Relaxed crystal structures

MgMo2O7 (Pa-3), relaxed in r2SCAN:
{"group": "Pa-3", "cell": {"a": 8.932}, "sites": [["Mg", "4a", 0, 0, 0], ["Mo", "8c", 0.3786, 0.3786, 0.3786], ["O", "4b", 0.5, 0.5, 0.5], ["O", "24d", 0.066, 0.6934, 0.3931]]}

ZrV2O7 (Pa-3), relaxed in r2SCAN:
{"group": "Pa-3", "cell": {"a": 8.915}, "sites": [["Zr", "4a", 0, 0, 0], ["V", "8c", 0.3858, 0.3858, 0.3858], ["O", "4b", 0.5, 0.5, 0.5], ["O", "24d", 0.0635, 0.7051, 0.4083]]}

TaV2O6N (Pa-3), relaxed in r2SCAN:
{"group": "Pa-3", "cell": {"a": 8.738}, "sites": [["Ta", "4a", 0, 0, 0], ["V", "8c", 0.3858, 0.3858, 0.3858], ["N", "4b", 0.5, 0.5, 0.5], ["O", "24d", 0.0612, 0.6976, 0.4109]]}

ScMo2O6N (Pa-3), relaxed in r2SCAN:
{"group": "Pa-3", "cell": {"a": 9.108}, "sites": [["Sc", "4a", 0, 0, 0], ["Mo", "8c", 0.3839, 0.3839, 0.3839], ["N", "4b", 0.5, 0.5, 0.5], ["O", "24d", 0.0639, 0.6989, 0.4054]]}

PbV2O7 (Pa-3), relaxed in r2SCAN:
{"group": "Pa-3", "cell": {"a": 8.965}, "sites": [["Pb", "4a", 0, 0, 0], ["V", "8c", 0.3862, 0.3862, 0.3862], ["O", "4b", 0.5, 0.5, 0.5], ["O", "24d", 0.0585, 0.7076, 0.4012]]}

ZrV2O7 (C2/c), relaxed in r2SCAN:
{"group": "C2/c", "cell": {"a": 8.735, "b": 10.64, "c": 9.128, "beta": 107.42}, "sites": [["Zr", "4e", 0, 0.1589, 0.25], ["V", "8f", 0.1492, 0.1404, 0.6808], ["O", "4e", 0, 0.7892, 0.25], ["O", "8f", 0.0936, 0.1534, 0.4879], ["O", "8f", 0.158, 0.0117, 0.231], ["O", "8f", 0.1709, 0.2888, 0.2405]]}

ZrV2O7 (R-3), relaxed in r2SCAN:
{"group": "R-3", "cell": {"a": 5.637, "c": 21.161}, "sites": [["Zr", "3a", 0, 0, 0], ["V", "6c", 0, 0, 0.4167], ["O", "3b", 0, 0, 0.5], ["O", "18f", 0.3215, 0.2046, 0.3901]]}
